Relaxed structures from a DFT study of these cases:
- bulk polar (Pca21) Hf0.5Zr0.5O2; ordered alloy, stress-free
- bulk rock-salt TaN; stress-free
- a shorted capacitor of polar (Pca21) Hf0.5Zr0.5O2 (001) between Ta-ended TaN(111) electrodes; 8 cation planes thick, ordered alloy, rock-salt TaN strained to fit the film, abrupt single-domain model

They can include metastable forms, forms that only their symmetry keeps from distorting, and reference structures, such as a clean host or a free molecule. Many lattices were held, and may come from another functional. Learned potentials proposed many of the starting structures, and made any amorphous part.

A periodic stack of film and electrode (24 Hf, 30 N, 96 O, 40 Ta and 24 Zr atoms), relaxed in r2SCAN+rVV10 with its third lattice vector free:
214
Lattice="5.2453 0 0 0.0046 15.1053 0 1.7621 1.8061 31.0971" pbc="T T T"
Hf 5.134 4.97 0.018
Zr 2.587 7.562 0.024
Hf 5.233 10.102 0.075
O 0.849 1.612 0.736
O 0.861 6.635 0.681
O 3.494 10.966 0.731
O 3.519 1.013 0.766
O 3.465 5.937 0.795
O 0.861 11.728 0.791
O 1.432 4.015 1.142
O 4.157 8.581 1.113
O 1.5 9.054 1.079
O 4.085 13.636 1.064
O 1.466 14.117 1.065
O 4.096 3.59 1.209
Hf 0.228 2.616 2.501
Zr 2.848 4.927 2.53
Hf 0.237 7.622 2.48
Zr 2.871 10.036 2.492
Hf 0.23 12.732 2.468
Zr 2.847 15.051 2.462
O 4.621 0.926 3.2
O 1.993 1.646 3.185
O 4.628 5.955 3.216
O 1.992 6.668 3.164
O 4.638 11.01 3.177
O 1.989 11.719 3.178
O 1.272 3.987 3.738
O 3.927 8.625 3.694
O 1.273 9.019 3.683
O 3.913 13.672 3.679
O 1.279 14.08 3.687
O 3.929 3.58 3.757
Zr 2.513 2.603 5.044
Hf 5.141 4.949 5.041
Zr 2.525 7.64 5.009
Hf 5.149 9.986 4.997
Zr 2.523 12.676 5.007
Hf 5.144 15.032 5.001
O 3.38 10.943 5.645
O 3.374 0.883 5.666
O 0.742 1.63 5.707
O 3.377 5.92 5.683
O 0.756 6.659 5.701
O 0.748 11.695 5.672
O 1.451 9.023 6.242
O 4.096 13.644 6.225
O 1.449 14.062 6.226
O 4.085 3.578 6.288
O 1.443 3.997 6.281
O 4.097 8.605 6.25
Hf 5.489 7.657 7.54
Zr 2.868 9.987 7.537
Hf 5.478 12.684 7.511
Zr 2.854 15.037 7.528
Hf 5.487 2.634 7.556
Zr 2.864 4.965 7.57
O 2.018 11.73 8.131
O 4.638 0.912 8.184
O 2.009 1.669 8.192
O 4.642 5.944 8.227
O 2.009 6.695 8.198
O 4.639 10.963 8.187
O 3.936 13.653 8.742
O 1.29 14.066 8.74
O 3.947 3.586 8.821
O 1.299 4.007 8.822
O 3.944 8.604 8.796
O 1.298 9.032 8.792
Zr 2.528 12.657 10.02
Hf 5.158 15.034 10.016
Zr 2.516 2.633 10.092
Hf 5.14 4.953 10.098
Zr 2.52 7.646 10.089
Hf 5.132 9.964 10.066
O 3.37 0.881 10.645
O 0.717 11.714 10.634
O 3.369 5.908 10.728
O 3.352 10.916 10.669
O 0.752 1.636 10.751
O 0.745 6.672 10.751
O 4.088 13.655 11.239
O 1.444 14.053 11.234
O 4.075 8.591 11.349
O 1.432 9.029 11.337
O 4.086 3.574 11.368
O 1.44 4.009 11.361
Hf 5.457 12.675 12.49
Zr 2.838 15.045 12.496
Hf 5.513 2.659 12.63
Hf 5.5 7.649 12.62
Zr 2.868 9.972 12.616
Zr 2.876 4.97 12.65
O 2.025 11.763 13.063
O 4.619 0.931 13.183
O 2.044 1.678 13.226
O 4.674 10.922 13.154
O 4.675 5.908 13.267
O 2.037 6.713 13.25
O 3.912 13.68 13.731
O 1.264 14.073 13.722
O 3.979 3.576 13.929
O 1.341 4.027 13.912
O 3.964 8.562 13.898
O 1.31 9.031 13.888
Zr 2.469 12.681 14.95
Hf 5.127 15.072 14.994
Hf 5.09 9.948 15.11
Zr 2.55 2.581 15.153
Hf 5.144 4.946 15.171
Zr 2.52 7.644 15.193
O 3.307 10.922 15.473
O 5.987 1.693 15.627
O 5.99 11.674 15.596
O 3.384 5.906 15.741
O 5.964 6.698 15.777
O 3.442 16.004 15.848
O 4.061 13.574 16.191
O 1.32 14.107 16.209
O 1.384 9.101 16.444
O 1.438 3.958 16.483
O 3.98 8.657 16.53
O 4.109 3.585 16.574
Hf 5.456 12.711 17.417
Zr 2.884 14.664 17.537
Zr 2.749 10.267 17.579
Hf 5.63 2.6 17.694
Zr 2.841 4.885 17.725
Hf 5.549 7.814 17.664
O 2.213 12.379 17.831
O 4.654 10.937 17.904
O 1.451 16.056 18.079
O 1.896 6.637 18.154
O 4.499 6.338 18.68
N 3.976 15.86 18.94
Ta 2.044 12.585 19.913
Ta 4.597 11.108 19.955
Ta 1.9 15.804 20.025
Ta 4.541 14.104 20.104
Ta 1.778 3.637 20.229
Ta 1.909 6.551 20.177
Ta 4.397 5.046 20.308
Ta 4.383 8 20.339
Ta 1.908 9.582 20.299
Ta 4.368 2.097 20.354
N 5.31 9.636 21.348
N 5.524 12.605 21.259
N 5.456 6.542 21.432
N 2.689 14.214 21.445
N 5.459 15.68 21.403
N 2.722 11.174 21.498
N 5.341 3.563 21.555
N 2.608 5.044 21.697
N 2.571 8.064 21.676
O 2.481 2.082 21.811
Ta 6.025 11.163 22.724
Ta 3.738 12.68 22.707
Ta 6.021 14.121 22.735
Ta 3.618 6.608 22.803
Ta 5.974 8.116 22.804
Ta 3.659 9.635 22.768
Ta 5.979 5.065 22.914
Ta 3.667 15.638 22.853
Ta 5.886 2.039 22.987
Ta 3.65 3.588 23.008
N 1.785 9.637 23.912
N 1.853 12.637 23.907
N 1.792 6.624 23.984
N 1.806 15.629 23.99
N 1.766 3.56 24.071
N 4.286 11.136 24.195
N 4.263 14.13 24.246
N 4.224 5.137 24.335
N 4.252 8.135 24.267
N 4.204 2.037 24.426
Ta 2.41 8.143 25.404
Ta 5.334 9.638 25.407
Ta 2.417 11.138 25.378
Ta 5.339 12.635 25.402
Ta 2.403 14.131 25.439
Ta 2.356 2.039 25.506
Ta 5.262 3.625 25.536
Ta 2.375 5.132 25.48
Ta 5.305 6.621 25.458
Ta 5.282 15.614 25.494
N 3.427 9.635 26.816
N 3.397 12.628 26.823
N 3.392 3.631 26.881
N 3.396 6.63 26.865
N 6.011 8.098 26.923
N 6.009 11.161 26.898
N 5.989 14.111 26.943
N 3.388 15.598 26.871
N 5.979 2.051 26.976
N 6.01 5.15 26.987
Ta 2.54 8.157 28.233
Ta 5.179 9.616 28.22
Ta 2.527 11.11 28.207
Ta 5.081 12.608 28.238
Ta 2.536 2.065 28.275
Ta 5.165 3.623 28.33
Ta 2.525 5.088 28.302
Ta 5.095 6.655 28.282
Ta 2.485 14.144 28.285
Ta 5.144 15.634 28.324
O 6.093 8.11 29.544
O 6.008 11.136 29.512
O 3.269 6.633 29.607
O 3.278 12.599 29.576
O 5.951 13.994 29.575
O 6.004 5.31 29.669
Zr 4.32 14.444 31.022
Hf 6.908 1.822 31.064
Zr 4.286 4.328 31.071
